Relaxed structures: TiAl(101) on HfO2(100) (polar orthorhombic hafnia structure)

The metal film is strained to fit the substrate, and the learned potential PET-MAD placed it. DFT then relaxed the substrate's upper half and the film's two nearest planes, with the rest of the film rigid.

The substrate's slab alone (32 Hf and 64 O atoms), relaxed in r2SCAN+rVV10:
96
Lattice="0 5.0449 0 -20.0717 0 0 0 0 29.5457" pbc="T T F"
O -20.043 1.264 5.5
O -15.025 1.264 5.5
O -10.007 1.264 5.5
O -4.989 1.264 5.5
O -17.6 3.974 5.725
O -12.582 3.974 5.725
O -7.564 3.974 5.725
O -2.546 3.974 5.725
Hf -18.866 2.541 6.446
Hf -13.848 2.541 6.446
Hf -8.83 2.541 6.446
Hf -3.812 2.541 6.446
Hf -16.261 0.1 6.627
Hf -11.243 0.1 6.627
Hf -6.225 0.1 6.627
Hf -1.207 0.1 6.627
O -17.327 1.667 7.285
O -12.309 1.667 7.285
O -7.291 1.667 7.285
O -2.273 1.667 7.285
O -19.951 3.818 7.59
O -14.933 3.818 7.59
O -9.915 3.818 7.59
O -4.897 3.818 7.59
O -19.941 1.307 8.073
O -14.923 1.307 8.073
O -9.905 1.307 8.073
O -4.887 1.307 8.073
O -17.283 4.288 8.456
O -12.265 4.288 8.456
O -7.247 4.288 8.456
O -2.229 4.288 8.456
Hf -16.258 2.564 9.026
Hf -11.24 2.564 9.026
Hf -6.222 2.564 9.026
Hf -1.204 2.564 9.026
Hf -18.918 0.035 9.335
Hf -13.9 0.035 9.335
Hf -8.882 0.035 9.335
Hf -3.864 0.035 9.335
O -17.925 1.829 9.875
O -12.907 1.829 9.875
O -7.889 1.829 9.875
O -2.871 1.829 9.875
O -15.258 3.781 10.414
O -10.24 3.781 10.414
O -5.222 3.781 10.414
O -0.204 3.781 10.414
O -15.258 1.259 10.576
O -10.24 1.259 10.576
O -5.222 1.259 10.576
O -0.204 1.259 10.576
O -17.909 4.322 11.085
O -12.891 4.322 11.085
O -7.873 4.322 11.085
O -2.856 4.322 11.085
Hf -18.916 2.553 11.652
Hf -13.898 2.553 11.652
Hf -8.88 2.553 11.652
Hf -3.862 2.553 11.652
Hf -16.26 0.032 11.956
Hf -11.242 0.032 11.956
Hf -6.224 0.032 11.956
Hf -1.206 0.032 11.956
O -17.288 1.749 12.531
O -12.271 1.749 12.531
O -7.253 1.749 12.531
O -2.235 1.749 12.531
O -19.939 3.827 12.91
O -14.921 3.827 12.91
O -9.903 3.827 12.91
O -4.885 3.827 12.91
O -19.953 1.291 13.398
O -14.935 1.291 13.398
O -9.917 1.291 13.398
O -4.899 1.291 13.398
O -17.331 4.177 13.69
O -12.313 4.177 13.69
O -7.295 4.177 13.69
O -2.277 4.177 13.69
Hf -16.262 2.615 14.357
Hf -11.244 2.615 14.357
Hf -6.226 2.615 14.357
Hf -1.208 2.615 14.357
Hf -18.866 0.012 14.535
Hf -13.848 0.012 14.535
Hf -8.83 0.012 14.535
Hf -3.812 0.012 14.535
O -17.597 1.442 15.259
O -12.579 1.442 15.259
O -7.561 1.442 15.259
O -2.543 1.442 15.259
O -20.044 3.782 15.482
O -15.027 3.782 15.482
O -10.009 3.782 15.482
O -4.991 3.782 15.482

The strained film alone (28 Al and 28 Ti atoms), relaxed in r2SCAN+rVV10:
56
Lattice="0 5.0449 0 -20.0717 0 0 0 0 29.5457" pbc="T T F"
Al -18.322 0.796 17.71
Al -15.454 0.796 17.71
Al -12.587 0.796 17.71
Al -9.719 0.796 17.71
Al -6.852 0.796 17.71
Al -3.985 0.796 17.71
Al -1.117 0.796 17.71
Ti -19.755 3.301 17.817
Ti -16.888 3.301 17.817
Ti -14.02 3.301 17.817
Ti -11.153 3.301 17.817
Ti -8.286 3.301 17.817
Ti -5.418 3.301 17.817
Ti -2.551 3.301 17.817
Al -18.321 2.354 20.023
Al -15.454 2.354 20.023
Al -12.586 2.354 20.023
Al -9.719 2.354 20.023
Al -6.852 2.354 20.023
Al -3.984 2.354 20.023
Al -1.117 2.354 20.023
Ti -19.755 4.874 20.042
Ti -16.888 4.874 20.042
Ti -14.02 4.874 20.042
Ti -11.153 4.874 20.042
Ti -8.286 4.874 20.042
Ti -5.418 4.874 20.042
Ti -2.551 4.874 20.042
Ti -19.754 1.433 22.312
Ti -16.887 1.433 22.312
Ti -14.02 1.433 22.312
Ti -11.152 1.433 22.312
Ti -8.285 1.433 22.312
Ti -5.417 1.433 22.312
Ti -2.55 1.433 22.312
Al -18.321 3.956 22.312
Al -15.453 3.956 22.312
Al -12.586 3.956 22.312
Al -9.718 3.956 22.312
Al -6.851 3.956 22.312
Al -3.984 3.956 22.312
Al -1.116 3.956 22.312
Al -18.321 0.544 24.62
Al -15.453 0.544 24.62
Al -12.586 0.544 24.62
Al -9.718 0.544 24.62
Al -6.851 0.544 24.62
Al -3.984 0.544 24.62
Al -1.116 0.544 24.62
Ti -19.754 3.066 24.62
Ti -16.887 3.066 24.62
Ti -14.02 3.066 24.62
Ti -11.152 3.066 24.62
Ti -8.285 3.066 24.62
Ti -5.417 3.066 24.62
Ti -2.55 3.066 24.62
